Relaxed structures from a DFT study of interstitial H near the interface of amorphous HfO2 on amorphous Al2O3

They can include metastable forms and reference structures, such as a clean host or a free molecule. Learned potentials proposed many of the starting structures, and made any amorphous part.

A periodic cell (Al52HHf40O158, charge +1), relaxed in r2SCAN:
251
Lattice="11 0 0 0 11 0 0 0 23.3476" pbc="T T T"
Al 3.345 7.166 0.01
O 0.785 4.512 0.133
Hf 0.077 6.557 0.251
Hf 1.246 9.506 0.339
O 2.467 0.171 0.527
Hf 4.715 2.296 0.465
O 9.713 3.07 0.491
O 3.787 5.451 0.513
O 7.179 7.279 0.576
Hf 8.193 1.862 0.837
Hf 4.559 9.98 0.976
O 1.798 7.616 1.144
Hf 8.109 8.948 1.112
O 10.097 8.228 1.162
O 4.466 7.82 1.315
O 8.627 10.996 1.474
O 7.499 4.976 1.566
O 1.031 1.941 1.673
O 6.351 9.822 1.814
Hf 5.374 5.812 1.854
O 4.433 1.152 2.027
O 5.077 3.758 1.962
O 10.213 5.634 1.998
Hf 0.099 3.767 2.147
O 0.918 9.864 2.345
O 7.077 1.771 2.63
O 3.47 9.928 2.645
Hf 2.367 0.715 2.762
O 1.668 4.414 3.035
Hf 2.922 7.992 3.065
Hf 10.689 8.347 3.163
O 8.471 9.044 3.182
Hf 8.452 5.265 3.314
O 3.93 6.276 3.321
Hf 7.395 10.898 3.387
O 9.556 3.473 3.511
O 6.63 6.474 3.463
Hf 5.292 2.63 3.675
O 1.201 7.175 3.673
O 3.479 1.834 4.138
O 9.436 6.956 4.175
O 7.101 3.981 4.332
O 1.26 0.856 4.438
O 8.971 0.566 4.493
O 4.512 4.227 4.614
Hf 2.603 5.162 4.608
Hf 7.465 7.929 4.732
O 6.371 9.755 4.74
Hf 8.394 2.52 5.047
O 3.206 8.525 4.952
O 10.788 9.161 4.986
O 6.453 1.562 5.151
Hf 10.769 0.114 5.487
O 1.892 3.519 5.563
Hf 5.712 5.552 5.644
O 7.739 6.058 5.762
O 5.744 7.581 5.839
O 1.313 6.057 6.039
Hf 4.63 9.279 6.022
O 4.17 0.26 6.064
Hf 2.624 1.635 6.097
O 10.036 5.082 6.123
Hf 10.503 7.179 6.096
O 10.283 2.096 6.185
O 8.589 8.6 6.219
O 3.803 5.856 6.472
O 1.411 0.025 6.834
O 8.085 3.175 6.905
O 4.32 2.811 6.987
Hf 0.618 4.13 7.008
Hf 5.64 1.236 7.177
O 0.897 8.204 7.321
O 9.89 10.627 7.405
O 7.713 0.821 7.507
O 6.259 5.007 7.523
Hf 8.405 5.108 7.491
Hf 7.913 9.833 7.571
Hf 2.538 6.949 7.652
O 5.868 10.111 7.68
O 1.584 2.436 7.826
O 3.684 8.693 7.835
O 9.575 6.916 7.867
Hf 9.406 1.805 8.08
O 10.047 3.813 8.423
O 1.47 5.342 8.404
Hf 0.63 9.934 8.354
O 3.844 0.782 8.641
Hf 4.842 4.04 8.605
O 5.976 2.368 8.909
O 4.087 5.909 9.293
O 10.975 0.825 9.361
O 8.371 9.243 9.364
Hf 4.263 9.926 9.411
O 8.347 5.48 9.547
Hf 2.197 1.654 9.59
O 3.146 3.523 9.677
O 2.104 10.34 9.744
O 2.2 7.316 9.94
Hf 9.406 7.334 9.867
O 10.965 8.691 9.917
O 8.829 2.186 9.991
O 5.771 8.45 10.015
Hf 2.152 5.238 10.294
O 5.839 10.949 10.402
Hf 9.545 4.057 10.522
O 0.735 3.813 10.566
O 5.582 3.992 10.779
Hf 5.593 1.901 10.851
Hf 4.511 7.136 10.865
O 10.492 6.062 11.025
Hf 7.225 9.608 11.053
O 3.705 1.506 11.212
O 3.619 8.96 11.236
Hf 10.175 0.838 11.272
Hf 1.502 8.888 11.335
O 8.342 7.87 11.492
O 1.265 1.459 11.569
O 8.234 0.268 11.767
O 3.184 5.958 12.024
O 6.102 6.486 12.043
O 10.129 2.679 12.124
O 8.207 4.437 12.064
Al 6.469 4.74 12.061
O 10.962 10.121 12.102
Al 0.834 3.176 12.221
Al 2.727 1.221 12.687
O 6.473 2.09 12.676
Al 10.712 6.284 12.781
O 1.093 7.461 12.842
Al 7.451 7.329 12.964
O 6.791 9.093 12.989
O 0.596 4.773 13.109
O 2.115 10.471 13.206
Al 8.119 1.339 13.314
O 2.224 2.919 13.345
O 4.248 0.658 13.595
O 9.025 6.345 13.578
Al 2.704 6.641 13.628
O 9.786 0.706 13.718
O 6.514 4.545 13.865
Al 0.32 10.667 13.858
Al 8.317 4.533 13.969
O 3.554 8.212 14.008
Al 5.62 1.558 14.152
Al 3.577 10.043 14.22
O 8.611 2.808 14.309
O 7.006 0.492 14.53
O 4.319 5.853 14.545
Al 1.496 4.11 14.649
Al 6.835 9.723 14.639
O 6.722 7.293 14.737
O 0.851 1.209 14.859
Al 10.2 2.107 14.915
Al 4.892 7.51 15.019
O 1.883 5.874 15.069
Al 5.332 4.576 15.152
O 10.825 9.643 15.223
O 5.189 9.577 15.302
O 5.186 2.727 15.439
O 10.832 3.788 15.357
O 8.222 9.162 15.576
O 3.111 10.861 15.748
O 8.381 5.181 15.788
Al 8.201 7.269 15.854
Al 2.205 1.382 15.951
O 2.427 3.235 15.955
O 9.972 7.044 16.186
O 9.645 1.207 16.344
Al 9.301 10.412 16.304
Al 10.209 5.146 16.428
Al 0.016 8.437 16.497
O 4.358 7.486 16.696
Al 2.175 6.276 16.804
O 5.828 4.885 16.887
Al 4.371 10.188 16.933
Al 5.424 2.379 17.217
O 1.583 7.937 17.181
Al 7.614 4.619 17.332
O 7.16 2.798 17.376
O 0.68 5.476 17.366
O 7.405 7.181 17.491
Al 8.484 1.655 17.56
O 10.251 9.647 17.624
O 7.938 10.988 17.562
O 4.872 0.79 17.721
O 2.31 1.562 17.701
Al 2.485 3.478 17.742
O 3.177 5.252 17.845
Al 5.679 7.658 17.816
O 9.533 4.32 17.899
O 5.634 9.388 18.018
O 2.994 10.061 18.145
H 1.135 1.091 18.385
O 4.306 3.216 18.399
Al 4.869 5.029 18.442
Al 2.121 8.702 18.704
Al 6.985 10.206 18.781
Al 3.378 0.598 18.975
O 1.215 3.61 18.993
O 9.062 2.064 19.131
Al 0.146 5.106 19.073
O 7.623 5.122 19.069
O 0.558 0.863 19.209
O 5.337 6.614 19.168
Al 10.611 10.371 19.188
Al 8.071 6.944 19.263
O 9.808 6.829 19.482
Al 8.823 3.837 19.589
O 7.774 8.84 19.561
O 0.68 9.074 19.683
O 1.172 6.31 19.942
O 3.079 7.974 19.957
O 6.797 0.419 20.123
O 2.816 1.882 20.168
Al 1.083 2.318 20.18
O 5.356 4.44 20.237
Al 3.979 3.208 20.39
O 4.026 10.637 20.427
O 9.498 10.82 20.436
O 10.279 4.246 20.533
Al 0.05 7.595 20.458
Al 8.313 1.311 20.576
Al 2.732 6.336 20.778
O 7.889 3.075 20.921
Al 5.763 6.083 20.963
O 7.324 6.945 20.989
O 2.978 4.518 21.101
Al 4.074 8.897 21.131
Al 5.418 0.305 21.302
Al 7.333 8.671 21.276
O 5.107 2.24 21.387
O 5.759 9.347 21.607
Al 6.405 3.492 21.659
O 4.362 6.962 21.69
O 0.542 2.405 21.87
O 0.108 8.105 22.166
Al 9.58 10.652 22.184
O 8.495 1.02 22.343
Al 10.405 3.879 22.34
O 6.405 5.104 22.403
O 1.976 6.356 22.415
O 8.471 9.305 22.462
O 9.478 5.55 22.711
O 3.18 8.987 22.752
Al 2.533 4.572 22.892
O 0.135 10.98 22.892
O 5.22 0.407 23.055
O 2.861 2.802 23.201
Al 1.383 1.552 23.284
O 6.635 2.729 23.31
Al 7.805 5.736 23.312

A periodic cell (Al52HHf40O158, charge +1), relaxed in r2SCAN:
251
Lattice="11 0 0 0 11 0 0 0 23.3476" pbc="T T T"
Al 3.337 7.161 0.025
O 0.783 4.511 0.142
Hf 0.073 6.552 0.247
Hf 1.229 9.503 0.35
Hf 4.715 2.27 0.442
O 2.448 0.166 0.535
O 9.7 3.074 0.502
O 3.776 5.449 0.532
O 7.171 7.283 0.562
Hf 8.197 1.845 0.821
Hf 4.545 9.985 0.987
Hf 8.106 8.947 1.103
O 1.779 7.609 1.161
O 10.095 8.236 1.153
O 4.455 7.82 1.333
O 8.628 10.988 1.475
O 7.488 4.987 1.569
O 1.015 1.939 1.672
O 6.347 9.826 1.804
Hf 5.366 5.798 1.859
O 4.438 1.128 2.01
O 5.075 3.741 1.952
O 10.207 5.64 2.003
Hf 0.094 3.767 2.149
O 0.903 9.868 2.353
O 7.083 1.766 2.626
O 3.454 9.927 2.657
Hf 2.359 0.715 2.759
O 1.663 4.408 3.044
Hf 2.92 7.989 3.076
Hf 10.687 8.336 3.157
O 8.468 9.038 3.177
Hf 8.448 5.267 3.316
O 3.927 6.271 3.334
Hf 7.4 10.894 3.379
O 9.556 3.48 3.519
O 6.62 6.471 3.474
Hf 5.297 2.625 3.667
O 1.2 7.173 3.694
O 3.488 1.819 4.134
O 9.434 6.957 4.178
O 7.098 3.976 4.328
O 1.261 0.86 4.44
O 8.972 0.563 4.494
O 4.514 4.218 4.612
Hf 2.605 5.157 4.61
Hf 7.468 7.931 4.733
O 6.369 9.756 4.736
Hf 8.395 2.518 5.045
O 3.216 8.523 4.963
O 10.789 9.158 4.981
O 6.453 1.565 5.156
Hf 10.771 0.11 5.483
O 1.898 3.515 5.572
Hf 5.716 5.553 5.632
O 7.745 6.053 5.753
O 5.755 7.584 5.856
O 1.325 6.053 6.049
Hf 4.639 9.283 6.028
O 4.17 0.264 6.095
Hf 2.624 1.632 6.098
O 10.05 5.087 6.124
Hf 10.52 7.181 6.091
O 10.293 2.094 6.184
O 8.59 8.605 6.219
O 3.812 5.857 6.468
O 1.417 0.026 6.833
O 8.097 3.178 6.902
O 4.321 2.812 6.995
Hf 0.628 4.133 7.016
Hf 5.652 1.246 7.185
O 0.913 8.206 7.321
O 9.899 10.628 7.406
O 7.727 0.828 7.501
O 6.266 5.002 7.512
Hf 8.413 5.113 7.481
Hf 7.918 9.84 7.57
Hf 2.555 6.951 7.652
O 5.876 10.125 7.691
O 1.596 2.433 7.847
O 3.694 8.698 7.844
O 9.585 6.924 7.861
Hf 9.42 1.806 8.074
O 10.054 3.82 8.419
O 1.499 5.337 8.409
Hf 0.637 9.936 8.354
Hf 4.857 4.036 8.6
O 3.862 0.809 8.698
O 5.988 2.374 8.917
O 4.098 5.9 9.289
O 10.983 0.825 9.37
O 8.379 9.261 9.367
Hf 4.269 9.939 9.422
O 8.347 5.49 9.536
Hf 2.193 1.653 9.618
O 3.181 3.496 9.724
O 2.109 10.344 9.748
Hf 9.406 7.346 9.859
O 10.979 8.683 9.91
O 8.851 2.189 9.989
O 2.235 7.318 9.954
O 5.774 8.464 10.013
Hf 2.178 5.229 10.296
O 5.836 10.963 10.423
Hf 9.55 4.072 10.51
O 0.746 3.818 10.557
O 5.597 4.002 10.783
Hf 5.546 1.916 10.873
Hf 4.506 7.15 10.854
O 10.488 6.069 11.011
Hf 7.228 9.623 11.053
Hf 10.155 0.865 11.274
O 3.696 1.454 11.321
Hf 1.505 8.902 11.338
O 3.631 8.975 11.254
O 8.348 7.885 11.491
O 1.241 1.472 11.597
O 8.215 0.296 11.77
O 8.216 4.442 12.043
Al 6.486 4.78 12.038
O 3.2 5.945 12.025
O 6.106 6.52 12.024
O 10.123 2.704 12.13
O 10.934 10.121 12.087
Al 0.818 3.206 12.218
O 6.373 2.045 12.721
Al 2.663 1.251 12.76
Al 10.703 6.306 12.764
O 1.093 7.465 12.83
Al 7.452 7.346 12.963
O 6.798 9.112 12.991
O 0.574 4.799 13.103
O 2.109 10.43 13.147
Al 8.065 1.327 13.326
O 2.198 2.967 13.345
O 9.023 6.362 13.566
Al 2.704 6.618 13.62
O 9.772 0.705 13.716
O 6.55 4.637 13.833
Al 0.293 10.648 13.828
O 4.056 0.746 13.9
Al 8.334 4.544 13.95
O 3.52 8.19 13.993
Al 3.553 9.978 14.157
Al 5.569 1.56 14.261
O 8.585 2.805 14.29
O 6.979 0.48 14.54
Al 1.476 4.117 14.644
O 4.325 5.903 14.559
Al 6.829 9.715 14.657
O 0.888 1.194 14.809
O 6.721 7.342 14.75
Al 10.187 2.11 14.883
Al 4.879 7.555 15.033
Al 5.388 4.664 15.134
O 1.886 5.858 15.062
O 5.135 9.557 15.249
O 10.891 9.631 15.23
O 10.81 3.786 15.333
O 5.215 2.89 15.379
O 8.242 9.184 15.592
O 8.387 5.192 15.778
O 2.834 10.57 15.77
Al 8.198 7.281 15.864
Al 2.199 1.425 15.956
O 2.382 3.237 15.962
O 9.964 7.045 16.184
H 2.141 10.021 16.167
O 9.674 1.217 16.328
Al 9.321 10.427 16.344
Al 10.199 5.14 16.42
Al 0.007 8.415 16.511
O 4.377 7.552 16.723
Al 2.169 6.218 16.8
O 5.866 4.949 16.883
O 5.108 0.752 16.992
Al 4.449 10.162 16.984
Al 5.471 2.397 17.112
O 1.614 7.923 17.124
Al 7.633 4.628 17.331
O 7.207 2.819 17.368
O 0.66 5.49 17.362
O 7.422 7.199 17.504
Al 8.527 1.673 17.563
O 10.324 9.675 17.632
O 8.015 10.991 17.597
O 2.471 1.519 17.667
Al 2.539 3.382 17.766
O 3.19 5.205 17.842
Al 5.7 7.658 17.848
O 9.531 4.303 17.886
O 5.668 9.397 18.078
O 3.011 10.024 18.15
O 4.391 3.172 18.367
Al 4.898 5.004 18.432
Al 2.151 8.618 18.682
Al 7.054 10.194 18.793
O 1.171 3.543 18.93
O 9.152 2.043 19.137
Al 0.153 5.065 19.059
O 7.636 5.121 19.07
Al 2.723 0.491 19.197
O 5.342 6.597 19.175
Al 10.716 10.363 19.231
Al 8.084 6.929 19.279
O 0.898 0.609 19.517
O 9.817 6.777 19.475
Al 8.83 3.827 19.581
O 7.812 8.817 19.571
O 0.701 8.964 19.644
O 1.187 6.253 19.941
O 3.101 7.92 19.946
O 6.759 0.431 20.085
O 2.785 1.988 20.214
Al 1.027 2.289 20.175
O 5.369 4.432 20.233
Al 4.001 3.209 20.378
O 9.491 10.793 20.395
O 10.282 4.226 20.532
Al 0.055 7.533 20.454
O 3.823 10.64 20.492
Al 8.307 1.293 20.551
Al 2.74 6.309 20.791
O 7.864 3.047 20.869
Al 5.754 6.076 20.971
O 7.317 6.939 21.001
O 3.012 4.524 21.12
Al 4.024 8.889 21.138
Al 5.321 0.303 21.237
Al 7.308 8.668 21.267
O 5.099 2.232 21.39
O 5.72 9.364 21.488
Al 6.405 3.477 21.648
O 4.363 6.96 21.716
O 0.515 2.412 21.887
Al 9.579 10.637 22.147
O 0.086 8.078 22.151
O 8.514 1.02 22.318
Al 10.405 3.871 22.347
O 6.404 5.085 22.402
O 1.97 6.352 22.422
O 8.438 9.318 22.453
O 9.471 5.538 22.71
O 3.162 8.971 22.772
Al 2.534 4.562 22.9
O 0.121 10.961 22.884
O 5.184 0.376 23.015
O 2.856 2.795 23.217
Al 1.372 1.551 23.279
O 6.639 2.708 23.297
Al 7.797 5.735 23.307

A periodic cell (Al52HHf40O158, charge +1), relaxed in r2SCAN:
251
Lattice="11 0 0 0 11 0 0 0 23.3476" pbc="T T T"
Al 7.786 5.735 0.009
Al 3.311 7.157 0.031
O 0.761 4.522 0.156
Hf 0.059 6.558 0.271
Hf 1.203 9.506 0.347
Hf 4.686 2.279 0.439
O 2.424 0.171 0.536
O 9.662 3.089 0.523
O 3.764 5.446 0.517
O 7.139 7.274 0.612
Hf 8.157 1.855 0.813
Hf 4.524 9.989 0.995
Hf 8.078 8.953 1.092
O 1.759 7.608 1.162
O 10.067 8.244 1.155
O 4.432 7.821 1.336
O 8.602 10.995 1.451
O 7.469 4.974 1.602
O 0.989 1.943 1.692
O 6.325 9.83 1.808
Hf 5.348 5.807 1.862
O 4.41 1.131 2.007
O 5.05 3.745 1.951
O 10.187 5.644 2.022
Hf 0.072 3.776 2.168
O 0.882 9.877 2.347
O 7.054 1.768 2.61
O 3.434 9.929 2.669
Hf 2.346 0.721 2.763
O 1.644 4.422 3.049
Hf 2.891 7.992 3.081
Hf 10.653 8.365 3.159
O 8.447 9.05 3.171
Hf 8.43 5.269 3.348
O 3.897 6.272 3.322
Hf 7.379 10.902 3.38
O 9.542 3.486 3.544
O 6.59 6.466 3.492
Hf 5.286 2.631 3.662
O 1.161 7.199 3.693
O 3.474 1.833 4.13
O 9.415 6.973 4.18
O 7.079 3.966 4.342
O 1.255 0.862 4.446
O 8.965 0.568 4.482
O 4.508 4.227 4.607
Hf 2.603 5.152 4.613
Hf 7.453 7.936 4.731
O 6.346 9.75 4.72
O 3.2 8.499 4.974
O 10.765 9.172 4.988
O 6.451 1.547 5.139
Hf 8.384 2.515 5.056
Hf 10.758 0.12 5.487
O 1.89 3.512 5.565
Hf 5.711 5.553 5.636
O 7.744 6.043 5.739
O 5.752 7.583 5.866
O 1.318 6.057 6.038
Hf 4.63 9.279 6.018
O 4.17 0.26 6.061
Hf 2.624 1.63 6.094
O 10.043 5.09 6.122
Hf 10.516 7.185 6.083
O 10.279 2.095 6.189
O 8.569 8.609 6.221
O 3.807 5.849 6.471
O 1.413 0.029 6.829
O 8.087 3.18 6.912
O 4.332 2.816 6.981
Hf 0.623 4.133 7.008
Hf 5.643 1.238 7.172
O 0.905 8.212 7.31
O 9.893 10.629 7.408
O 7.719 0.825 7.497
O 6.27 5.018 7.52
Hf 8.413 5.117 7.486
Hf 2.545 6.959 7.642
Hf 7.915 9.837 7.581
O 5.872 10.117 7.676
O 1.595 2.437 7.829
O 3.693 8.697 7.838
O 9.58 6.93 7.856
Hf 9.408 1.808 8.083
Hf 0.638 9.941 8.349
O 10.056 3.817 8.419
O 1.487 5.342 8.395
O 3.857 0.787 8.633
Hf 4.859 4.039 8.597
O 5.987 2.368 8.907
O 4.107 5.909 9.285
O 10.981 0.83 9.362
O 8.388 9.255 9.374
Hf 4.283 9.935 9.405
O 8.363 5.488 9.543
Hf 2.219 1.659 9.586
O 3.169 3.524 9.682
O 2.117 10.348 9.738
O 2.208 7.322 9.916
Hf 9.416 7.345 9.86
O 10.979 8.696 9.91
O 8.841 2.197 9.998
O 5.798 8.46 10.004
Hf 2.174 5.248 10.28
O 5.862 10.957 10.397
Hf 9.572 4.069 10.516
O 0.753 3.827 10.56
O 5.622 4 10.78
Hf 4.544 7.139 10.845
Hf 5.626 1.91 10.86
O 10.508 6.074 11.014
Hf 7.242 9.616 11.063
O 3.74 1.499 11.218
O 3.639 8.957 11.218
Hf 10.189 0.85 11.271
Hf 1.523 8.898 11.315
O 8.366 7.88 11.499
O 1.292 1.472 11.562
O 8.249 0.278 11.766
Al 6.516 4.763 12.049
O 3.205 5.973 11.999
O 6.132 6.505 12.028
O 10.159 2.687 12.129
O 8.256 4.46 12.062
O 10.983 10.134 12.091
Al 0.862 3.186 12.211
Al 2.751 1.23 12.684
O 6.486 2.087 12.695
Al 10.729 6.306 12.764
O 1.109 7.474 12.822
Al 7.471 7.344 12.971
O 6.812 9.104 13.002
O 0.619 4.796 13.097
O 2.135 10.482 13.2
Al 8.123 1.326 13.326
O 2.255 2.945 13.333
O 4.244 0.68 13.645
O 9.06 6.376 13.595
Al 2.721 6.664 13.587
O 9.794 0.698 13.725
Al 0.339 10.669 13.846
O 6.575 4.598 13.85
Al 8.364 4.543 13.966
O 3.538 8.232 13.993
Al 5.635 1.567 14.187
Al 3.577 10.053 14.245
O 8.633 2.81 14.304
O 7.016 0.479 14.54
O 4.362 5.889 14.488
Al 1.527 4.15 14.614
O 6.742 7.309 14.746
Al 6.842 9.711 14.671
O 0.876 1.236 14.813
Al 10.219 2.112 14.896
O 1.95 5.904 15.05
Al 4.897 7.552 14.989
Al 5.37 4.619 15.113
O 10.861 9.639 15.215
O 10.863 3.797 15.342
O 5.175 9.515 15.311
O 5.21 2.815 15.383
O 8.263 9.155 15.586
O 8.449 5.198 15.788
Al 8.245 7.264 15.85
O 3.075 10.868 15.772
Al 2.242 1.438 15.88
O 2.439 3.275 15.943
O 9.699 1.218 16.349
O 10.037 7.035 16.251
Al 9.341 10.417 16.317
Al 10.299 5.158 16.432
Al 0.066 8.455 16.503
Al 2.456 6.382 16.743
O 4.252 7.37 16.666
O 5.843 4.907 16.862
Al 4.346 10.316 16.985
Al 5.483 2.442 17.169
O 1.614 7.915 17.183
O 7.253 2.859 17.331
Al 7.623 4.672 17.298
O 0.895 5.321 17.312
O 5.183 0.783 17.352
Al 8.501 1.647 17.542
O 7.373 7.166 17.453
Al 2.135 3.812 17.643
O 10.339 9.695 17.631
O 7.984 10.973 17.553
O 2.112 1.605 17.661
Al 5.618 7.616 17.787
O 3.237 5.256 17.908
H 1.211 1.38 17.953
O 9.633 4.423 17.953
O 5.534 9.343 18.011
O 2.934 10.118 18.203
O 4.432 3.174 18.437
Al 4.933 4.963 18.471
Al 2.118 8.67 18.703
Al 6.905 10.224 18.695
O 1.069 3.574 19.037
O 7.615 5.12 19.036
O 9.128 2.05 19.114
Al 0.05 5.116 19.102
O 5.346 6.592 19.158
Al 8.033 6.96 19.241
Al 10.663 10.362 19.243
Al 2.71 0.44 19.373
O 0.843 0.642 19.54
O 9.781 6.823 19.471
O 7.72 8.853 19.486
Al 8.789 3.825 19.583
O 0.678 9.001 19.688
O 1.134 6.272 19.948
O 3.079 7.928 19.938
O 6.715 0.411 20.07
O 2.751 1.975 20.242
Al 1.01 2.32 20.258
Al 3.991 3.203 20.31
O 5.361 4.462 20.287
O 9.449 10.795 20.403
Al 8.255 1.286 20.526
Al 0.021 7.56 20.476
O 10.192 4.259 20.588
O 3.785 10.62 20.583
O 7.787 3.028 20.823
Al 2.71 6.301 20.77
Al 5.755 6.104 20.986
O 7.306 6.98 20.969
O 2.979 4.513 21.091
Al 7.294 8.716 21.203
Al 4.016 8.854 21.167
Al 5.311 0.306 21.261
O 5.06 2.233 21.386
O 5.702 9.369 21.503
Al 6.362 3.499 21.644
O 4.345 6.972 21.71
O 0.475 2.43 21.934
O 0.074 8.089 22.173
Al 9.541 10.66 22.161
O 8.474 1.042 22.303
Al 10.362 3.898 22.382
O 6.42 5.114 22.409
O 1.955 6.35 22.412
O 8.409 9.321 22.435
O 9.45 5.565 22.747
O 3.139 8.966 22.787
Al 2.513 4.564 22.884
O 0.094 10.969 22.882
O 5.186 0.385 23.034
O 2.822 2.798 23.223
Al 1.345 1.56 23.309
O 6.605 2.734 23.29
